Relaxed surfaces of Sr4Zn3Si3O13 (P-43n)

Miller indices refer to the conventional cell with roughly a = 9.1 Å. A slab's termination, or an adsorbate's site, needn't be the most stable one. Unless it was free, the lattice is the bulk crystal's, which may come from another functional.

A (110) slab (52 O, 12 Si, 16 Sr and 12 Zn atoms), relaxed in r2SCAN:
92
Lattice="9.1181 0 0 0 12.8949 0 0 0 28.2949" pbc="T T F"
Sr 2.21 9.175 7.347
O 5.113 8.487 7.688
O 0.62 7.645 7.891
O 0.484 10.696 7.87
Sr 7.7 8.769 8.06
O 8.6 0.103 9.023
Si 4.632 8.036 9.148
Si 9.112 11.442 9.207
O 4.132 6.462 9.303
Zn 8.95 1.903 9.467
O 3.232 8.841 9.52
O 7.259 2.686 9.601
O 7.66 10.734 9.599
O 3.522 3.29 9.712
Sr 1.633 6.655 9.738
Sr 6.306 0.119 9.841
Zn 4.634 4.757 9.807
O 5.871 8.214 10.221
O 1.352 2.036 10.447
O 1.095 11.385 10.431
Si 2.43 3.168 10.892
Zn 2.228 9.846 10.888
Zn 6.651 9.83 10.979
Si 6.863 3.113 11.132
O 5.948 4.466 11.164
O 0.939 8.422 11.244
O 1.788 4.635 11.264
O 5.549 11.356 11.404
O 6.158 1.732 11.715
Sr 1.422 0.244 12.133
O 8.124 3.336 12.132
Sr 6.107 6.71 12.207
O 3.002 2.57 12.314
O 8.544 6.555 12.27
Si 9.014 8.113 12.431
O 7.615 8.987 12.434
O 3.419 10.039 12.432
Zn 0.225 4.803 12.462
Zn 4.531 1.454 12.712
Si 4.506 11.238 12.658
O 3.675 12.636 12.742
O 0.609 8.516 13.847
O 5.395 10.949 13.999
Sr 7.606 1.967 14.091
Sr 3.277 4.276 14.051
O 4.548 6.466 14.14
O 9.107 0.019 14.154
Sr 3.047 8.415 14.204
Sr 7.836 10.724 14.244
O 0.836 4.501 14.296
O 5.168 2.069 14.448
Si 9.065 4.791 15.637
O 8.235 6.188 15.553
Zn 9.09 7.902 15.583
Zn 4.785 11.25 15.833
Si 4.455 1.666 15.864
O 3.056 2.54 15.861
O 7.978 3.591 15.863
O 3.985 0.108 16.025
O 7.561 9.018 15.981
Sr 1.548 0.262 16.087
Sr 5.981 6.691 16.161
O 3.565 9.783 16.163
O 1.599 8.179 16.579
O 0.99 4.909 16.89
O 6.347 11.082 17.031
O 5.498 1.975 17.051
O 1.389 10.913 17.131
Si 2.304 9.56 17.163
Zn 2.092 3.382 17.316
Zn 6.787 3.399 17.407
Si 6.989 9.615 17.403
O 5.911 8.483 17.848
O 5.654 4.938 17.864
O 1.312 1.766 18.074
Sr 1.747 6.566 18.454
Zn 0.075 11.204 18.488
Sr 6.192 0.208 18.556
O 8.081 9.737 18.583
O 3.101 4.286 18.696
O 2.7 9.134 18.694
O 7.791 2.394 18.775
Zn 4.391 8.351 18.828
O 8.691 0.015 18.992
Si 0.073 1.589 19.146
Si 4.553 4.994 19.088
O 4.041 6.55 19.272
Sr 3.141 2.322 20.235
O 5.179 1.198 20.404
O 5.043 4.248 20.425
O 0.554 2.04 20.607
Sr 6.769 2.728 20.948

A (110) slab (52 O, 12 Si, 16 Sr and 12 Zn atoms), relaxed in r2SCAN with the first 34 atoms held:
92
Lattice="9.1181 0 0 0 12.8949 0 0 0 28.1279" pbc="T T F"
Sr 1.43 0 12.125
Sr 5.989 6.447 12.125
O 3.152 2.912 12.268
O 7.711 3.535 12.268
O 8.388 6.614 12.325
O 3.829 12.728 12.325
O 7.947 9.192 12.435
O 3.388 10.15 12.435
Zn 4.559 1.612 12.536
Zn 0 4.836 12.536
Si 0 8.059 12.536
Si 4.559 11.283 12.536
O 0.73 8.27 13.98
O 5.289 11.072 13.98
O 0 0 14.147
Sr 7.688 2.022 14.147
Sr 3.129 4.425 14.147
O 4.559 6.447 14.147
Sr 3.129 8.47 14.147
Sr 7.688 10.873 14.147
O 5.289 1.823 14.314
O 0.73 4.625 14.314
Si 4.559 1.612 15.759
Si 0 4.836 15.759
Zn 0 8.059 15.759
Zn 4.559 11.283 15.759
O 3.388 2.745 15.86
O 7.947 3.702 15.86
O 3.829 0.167 15.97
O 8.388 6.28 15.97
O 7.711 9.359 16.027
O 3.152 9.983 16.027
Sr 1.43 0 16.17
Sr 5.989 6.447 16.17
O 5.289 8.824 7.771
Sr 7.805 8.987 7.792
Sr 3.246 10.355 7.792
O 0.73 10.518 7.771
O 8.686 6.919 8.31
O 4.127 12.423 8.31
Sr 2.559 1.106 8.484
Sr 7.118 5.342 8.484
O 0.078 0.088 8.748
O 4.637 6.359 8.748
Si 4.804 7.983 9.071
Si 0.245 11.359 9.071
Zn 8.861 1.776 9.492
O 7.65 3.151 9.546
O 3.091 3.297 9.546
Zn 4.302 4.671 9.492
O 3.313 8.549 9.504
O 7.872 10.793 9.504
Sr 1.473 6.662 9.631
Sr 6.032 12.68 9.631
O 5.956 8.091 10.234
O 1.397 11.251 10.234
O 1.284 1.92 10.648
O 5.843 4.527 10.648
Zn 2.338 9.65 10.931
Zn 6.897 9.693 10.931
Si 2.234 3.234 10.968
Si 6.793 3.213 10.968
O 6.012 1.806 11.152
O 1.453 4.642 11.152
O 1.125 8.22 11.358
O 5.684 11.122 11.358
O 5.782 1.701 16.808
O 1.223 4.746 16.808
O 1.565 8.115 16.903
O 6.124 11.227 16.903
O 5.676 8.555 17.322
Si 2.201 9.581 17.295
Si 6.76 9.761 17.295
O 1.117 10.788 17.322
Zn 2.278 3.171 17.475
Zn 6.837 3.277 17.475
O 0.974 1.787 17.586
O 5.533 4.66 17.586
Sr 6.271 0.22 18.589
Sr 1.712 6.227 18.589
Zn 4.389 8.327 18.653
O 2.923 9.45 18.735
O 7.482 9.893 18.735
Zn 8.948 11.016 18.653
O 7.7 2.256 18.795
O 3.141 4.191 18.795
O 4.088 6.504 18.758
O 8.647 12.838 18.758
Si 0.034 1.525 18.921
Si 4.594 4.923 18.921
O 0.847 1.865 20.237
O 5.407 4.583 20.237

A (111) slab (52 O, 12 Si, 16 Sr and 12 Zn atoms), relaxed in r2SCAN with the first 38 atoms held:
92
Lattice="12.8949 0 0 6.4474 11.1673 0 0 0 26.3694" pbc="T T F"
O 6.614 0.456 11.21
O 3.535 5.211 11.21
O 9.192 5.5 11.21
O 8.16 2.541 11.555
O 4.568 2.83 11.555
O 6.614 5.796 11.555
Zn 4.836 0.931 11.804
Si 8.059 0.931 11.804
Si 3.224 3.722 11.804
Zn 9.671 3.722 11.804
Zn 4.836 6.514 11.804
Si 8.059 6.514 11.804
Sr 12.895 2.335 12.294
Sr 8.47 10 12.294
Sr 17.32 10 12.294
Sr 12.895 7.445 12.964
O 0 0 13.12
O 8.27 0.692 13.405
O 2.912 3.659 13.405
O 8.16 6.816 13.405
O 4.625 0.5 13.678
O 10.15 3.755 13.678
O 4.568 6.912 13.678
O 12.728 4.179 13.842
O 15.807 8.933 13.842
O 10.15 9.223 13.842
O 11.182 6.263 14.187
O 14.774 6.553 14.187
O 12.728 9.519 14.187
Si 11.283 4.653 14.436
Zn 14.507 4.653 14.436
Zn 9.671 7.445 14.436
Si 16.119 7.445 14.436
Si 11.283 10.237 14.436
Zn 14.507 10.237 14.436
Sr 4.425 2.555 14.927
Sr 8.47 2.555 14.927
Sr 6.447 6.057 14.927
Sr 0 0 8.006
O 2.941 0.72 8.289
O 10.801 2.187 8.289
O 5.601 8.261 8.289
O 12.186 4.58 9.125
O 15.73 8.263 9.125
O 10.768 9.491 9.125
O 13.133 1.985 9.319
Si 11.821 3.014 9.298
Si 17.269 8.731 9.298
O 8.047 9.968 9.319
O 17.504 10.381 9.319
Si 9.594 10.59 9.298
Zn 10.193 0.961 9.621
Zn 2.183 1.86 9.621
Zn 6.967 8.347 9.621
Sr 14.435 5.817 9.783
Sr 10.715 6.925 9.783
Sr 13.534 9.593 9.783
Sr 6.447 3.722 10.581
O 12.895 7.445 10.55
O 3.277 0.211 10.778
O 11.074 2.732 10.778
O 4.992 8.224 10.778
O 9.113 0.072 10.901
O 1.953 3.239 10.901
O 8.276 7.857 10.901
O 6.447 3.722 14.893
Sr 0 0 15.541
O 8.218 0.078 16.036
O 2.406 4.011 16.036
O 8.719 7.078 16.036
O 11.09 4.434 16.052
O 16.405 7.387 16.052
O 11.19 10.514 16.052
O 13.27 2.183 16.322
O 8.15 9.751 16.322
O 17.264 10.401 16.322
Zn 11.532 2.73 16.795
Zn 17.66 8.622 16.795
Zn 9.493 10.983 16.795
Si 9.548 0.054 17.034
O 10.028 1.642 16.991
O 2.855 1.662 16.991
Si 1.721 2.871 17.034
O 6.459 7.864 16.991
Si 8.074 8.242 17.034
Sr 14.702 5.979 17.538
Sr 10.721 6.613 17.538
Sr 13.261 9.743 17.538
O 12.895 7.445 17.598
O 14.193 3.701 18.323
O 9.003 8.192 18.323
O 15.488 10.441 18.323

A (211) slab (78 O, 18 Si, 24 Sr and 18 Zn atoms), relaxed in r2SCAN with the first 58 atoms held:
138
Lattice="12.8949 0 0 0 15.7929 0 0 0 27.3446" pbc="T T F"
O 10.15 0.722 11.422
O 2.745 8.619 11.422
O 12.728 1.067 11.719
O 0.167 8.963 11.719
Sr 0 4.439 11.98
Sr 0 12.335 11.98
O 8.16 3.699 12.186
Sr 4.425 7.071 12.2
Sr 8.47 7.071 12.2
O 4.735 11.596 12.186
Sr 4.425 14.967 12.2
Sr 8.47 14.967 12.2
Zn 1.612 1.316 12.437
Si 11.283 1.316 12.437
Si 1.612 9.213 12.437
Zn 11.283 9.213 12.437
O 4.568 3.699 12.475
O 8.327 11.596 12.475
O 11.182 2.917 12.738
O 1.713 10.814 12.738
O 1.88 3.19 12.835
O 11.015 11.086 12.835
O 2.912 5.549 13.304
O 9.983 13.446 13.304
O 6.447 0 13.367
Sr 6.447 2.477 13.367
Si 3.224 3.948 13.367
Zn 9.671 3.948 13.367
O 10.15 5.822 13.4
O 6.447 7.896 13.367
Sr 6.447 10.373 13.367
Zn 3.224 11.845 13.367
Si 9.671 11.845 13.367
O 2.745 13.719 13.4
O 12.728 5.987 13.824
O 0.167 13.883 13.824
O 11.072 0.558 13.867
O 1.823 8.454 13.867
O 1.823 0.285 14.06
O 11.072 8.182 14.06
Zn 1.612 6.58 14.298
Si 11.283 6.58 14.298
Si 1.612 14.477 14.298
Zn 11.283 14.477 14.298
O 3.535 3.354 14.856
O 9.359 11.251 14.856
O 9.192 3.354 15.145
O 3.702 11.251 15.145
O 6.614 3.699 15.441
O 6.28 11.596 15.441
Sr 6.447 7.071 15.702
Sr 6.447 14.967 15.702
Sr 2.022 1.807 15.922
Sr 10.873 1.807 15.922
O 11.182 6.331 15.908
Sr 2.022 9.703 15.922
Sr 10.873 9.703 15.922
O 1.713 14.228 15.908
O 5.932 6.822 7.951
O 6.963 14.718 7.951
O 3.306 7.634 8.525
O 9.589 15.531 8.525
Sr 6.211 1.673 8.597
Sr 6.684 9.57 8.597
Sr 2.312 4.742 8.759
Sr 10.583 12.639 8.759
O 4.306 0.28 8.883
O 1.637 1.034 8.866
Zn 7.57 6.575 8.888
O 8.589 8.176 8.883
O 11.258 8.93 8.866
Zn 5.325 14.472 8.888
Si 4.728 6.999 9.043
Si 8.167 14.896 9.043
O 3.68 2.738 9.322
O 9.215 10.634 9.322
Si 3.069 1.188 9.549
O 8.942 3.123 9.547
Si 9.826 9.085 9.549
O 3.953 11.02 9.547
Sr 0.348 7.825 9.628
Sr 12.547 15.721 9.628
Zn 9.338 1.334 9.818
Zn 3.557 9.23 9.818
O 0.625 5.531 9.94
O 4.341 5.653 9.895
O 12.269 13.428 9.94
O 8.554 13.549 9.895
O 7.562 0.24 10.088
O 5.333 8.137 10.088
O 6.473 3.275 10.255
O 8.003 5.511 10.332
O 6.422 11.171 10.255
O 4.892 13.407 10.332
Zn 4.685 3.84 10.59
Si 7.949 3.893 10.578
Zn 8.209 11.736 10.59
Si 4.945 11.79 10.578
O 3.039 0.819 11.151
O 9.856 8.715 11.151
Zn 4.827 4.009 16.089
Zn 8.068 11.906 16.089
Si 8.062 3.939 16.166
O 1.984 6.657 16.175
Si 4.833 11.835 16.166
O 10.911 14.553 16.175
O 8.17 5.564 16.364
O 4.725 13.461 16.364
O 0.019 2.895 16.48
O 12.876 10.791 16.48
O 4.599 5.834 16.738
O 8.296 13.731 16.738
Zn 9.588 6.636 16.869
Zn 3.307 14.533 16.869
Sr 0.269 5.106 16.97
Sr 12.626 13.002 16.97
Si 3.214 6.592 17.259
Si 9.681 14.489 17.259
O 4.123 2.787 17.399
O 8.772 10.683 17.399
O 9.246 0.272 17.473
O 5.998 0.779 17.473
O 3.649 8.169 17.473
O 6.897 8.676 17.473
O 8.216 3.203 17.596
O 4.679 11.099 17.596
O 3.39 0.365 17.713
O 9.505 8.262 17.713
Zn 7.76 1.409 17.772
Zn 5.135 9.305 17.772
Si 4.608 1.39 18.153
Si 8.287 9.287 18.153
O 2.621 5.723 18.494
O 10.274 13.619 18.494
Sr 4.252 4.166 19.294
Sr 8.643 12.062 19.294
O 4.75 1.86 19.67
O 8.145 9.756 19.67
